Relaxed structures: Fm-3m CaTe(100) on Fm-3m GeTe(100)

4 cells of CaTe(100) on 5 of GeTe(100), with [01-1] along [01-3]; the film is strained by +4.5% and +4.5% in the plane and −1.5% along its normal. The learned potential PET-MAD placed the film on the substrate, for up to three pairs of terminations. DFT then relaxed up to 6 Å on each side of the interface, with the rest of the substrate held and the rest of the film rigid, and the same atoms of each slab alone.

The interface (24 Ca, 40 Ge and 64 Te atoms), relaxed in r2SCAN+rVV10:
128
Lattice="4.2036 8.4071 0 -8.4071 4.2036 0 0 0 53.76" pbc="T T F"
Te -4.203 4.084 6.986
Te 0.001 4.084 6.986
Te -4.203 8.287 6.986
Te 0.001 8.288 6.986
Te -4.203 12.491 6.986
Ge -2.101 2.268 7.158
Ge -6.304 6.472 7.158
Ge -2.101 6.472 7.158
Ge 2.103 6.472 7.158
Ge -2.101 10.676 7.158
Ge -0.004 0.092 9.82
Ge -4.208 4.295 9.82
Ge -0.004 4.295 9.82
Ge -4.208 8.499 9.82
Ge -0.004 8.499 9.82
Te -2.101 2.001 9.94
Te -6.305 6.205 9.94
Te -2.101 6.205 9.94
Te 2.102 6.205 9.94
Te -2.101 10.408 9.94
Te 0 0 12.962
Ge -2.102 2.102 12.962
Te -4.204 4.204 12.962
Te 0 4.204 12.962
Ge -6.305 6.305 12.962
Ge -2.102 6.305 12.962
Ge 2.102 6.305 12.962
Te -4.204 8.407 12.962
Te 0 8.407 12.962
Ge -2.102 10.509 12.962
Ge 0 0 15.935
Te -2.102 2.102 15.935
Ge -4.204 4.204 15.935
Ge 0 4.204 15.935
Te -6.305 6.305 15.935
Te -2.102 6.305 15.935
Te 2.102 6.305 15.935
Ge -4.204 8.407 15.935
Ge 0 8.407 15.935
Te -2.102 10.509 15.935
Te 0 0 18.907
Ge -2.102 2.102 18.907
Te -4.204 4.204 18.907
Te 0 4.204 18.907
Ge -6.305 6.305 18.907
Ge -2.102 6.305 18.907
Ge 2.102 6.305 18.907
Te -4.204 8.407 18.907
Te 0 8.407 18.907
Ge -2.102 10.509 18.907
Ge 0 0 21.88
Te -2.102 2.102 21.88
Ge -4.204 4.204 21.88
Ge 0 4.204 21.88
Te -6.305 6.305 21.88
Te -2.102 6.305 21.88
Te 2.102 6.305 21.88
Ge -4.204 8.407 21.88
Ge 0 8.407 21.88
Te -2.102 10.509 21.88
Ge -2.16 2.208 24.948
Te -0.004 4.127 24.913
Te -4.217 4.165 24.881
Te -4.173 8.348 24.947
Te -0.019 8.339 24.941
Ge -2.105 6.333 24.959
Ge -6.236 6.386 24.997
Ge 2.11 6.397 24.951
Te 4.188 8.387 25.009
Ge -2.1 10.67 24.988
Ge 0.063 4.325 27.693
Te 2.108 6.248 27.682
Ge -0.064 8.53 27.733
Ge -4.139 8.605 27.741
Ge -0.039 0.268 27.834
Te -2.1 10.499 27.834
Te -2.185 2.055 27.868
Te -2.072 6.207 27.906
Te -6.289 6.282 27.879
Ge -4.189 4.359 28.062
Te -4.289 4.239 30.965
Te -0.082 2.126 31.127
Ca -1.134 5.362 31.113
Ca -5.404 7.416 31.09
Te -2.212 8.454 31.132
Ca 1.025 9.474 31.117
Ca -3.275 11.538 31.092
Te 1.992 6.348 31.201
Ca -0.091 2.135 34.231
Ca -4.298 4.248 34.232
Te -1.169 5.283 34.23
Te -5.344 7.373 34.223
Ca -2.203 8.449 34.232
Te 0.945 9.524 34.23
Te -3.224 11.608 34.222
Ca 2.006 6.343 34.268
Te -0.096 2.141 37.367
Te -4.3 4.243 37.367
Ca -1.147 5.294 37.367
Te 2.006 6.345 37.367
Ca -5.35 7.396 37.367
Te -2.198 8.447 37.367
Ca 0.955 9.497 37.367
Ca -3.249 11.599 37.367
Ca -0.096 2.141 40.498
Ca -4.3 4.243 40.498
Te -1.147 5.294 40.498
Ca 2.006 6.345 40.498
Te -5.35 7.396 40.498
Ca -2.198 8.447 40.498
Te 0.955 9.497 40.498
Te -3.249 11.599 40.498
Te -0.099 2.143 43.615
Te -4.302 4.245 43.615
Te 2.003 6.347 43.615
Te -2.2 8.448 43.615
Ca -1.139 5.299 43.659
Ca -5.342 7.401 43.659
Ca 0.963 9.503 43.659
Ca -3.24 11.605 43.659
Ca -0.095 2.141 46.665
Ca -4.299 4.243 46.665
Ca 2.007 6.345 46.665
Ca -2.197 8.447 46.665
Te -1.15 5.294 46.815
Te -5.353 7.396 46.815
Te 0.952 9.498 46.815
Te -3.252 11.599 46.815

The strained slab of Fm-3m CaTe(100) alone (24 Ca and 24 Te atoms), relaxed in r2SCAN+rVV10:
48
Lattice="4.2036 8.4071 0 -8.4071 4.2036 0 0 0 28.8" pbc="T T F"
Te -0.095 2.139 6.519
Te -4.3 4.239 6.522
Te 2.006 6.34 6.518
Te -2.196 8.441 6.522
Ca -1.142 5.286 6.67
Ca -5.344 7.39 6.674
Ca 0.962 9.487 6.676
Ca -3.239 11.591 6.674
Ca -0.09 2.136 9.671
Ca -4.294 4.235 9.672
Te -1.146 5.291 9.72
Ca 2.013 6.337 9.67
Te -5.35 7.394 9.721
Ca -2.194 8.441 9.671
Te 0.956 9.495 9.722
Te -3.247 11.598 9.721
Te -0.093 2.137 12.833
Te -4.296 4.239 12.833
Ca -1.144 5.29 12.833
Te 2.009 6.341 12.833
Ca -5.347 7.392 12.833
Te -2.195 8.443 12.833
Ca 0.958 9.494 12.833
Ca -3.245 11.595 12.833
Ca -0.093 2.137 15.965
Ca -4.296 4.239 15.965
Te -1.144 5.29 15.965
Ca 2.009 6.341 15.965
Te -5.347 7.392 15.965
Ca -2.195 8.443 15.965
Te 0.958 9.494 15.965
Te -3.245 11.595 15.965
Te -0.095 2.139 19.081
Te -4.299 4.241 19.081
Ca -1.136 5.296 19.126
Te 2.007 6.343 19.081
Ca -5.339 7.397 19.126
Te -2.197 8.445 19.081
Ca 0.966 9.499 19.126
Ca -3.237 11.601 19.126
Ca -0.092 2.138 22.131
Ca -4.295 4.239 22.131
Ca 2.01 6.341 22.131
Ca -2.194 8.443 22.131
Te -1.147 5.29 22.282
Te -5.35 7.392 22.282
Te 0.955 9.494 22.282
Te -3.248 11.595 22.282
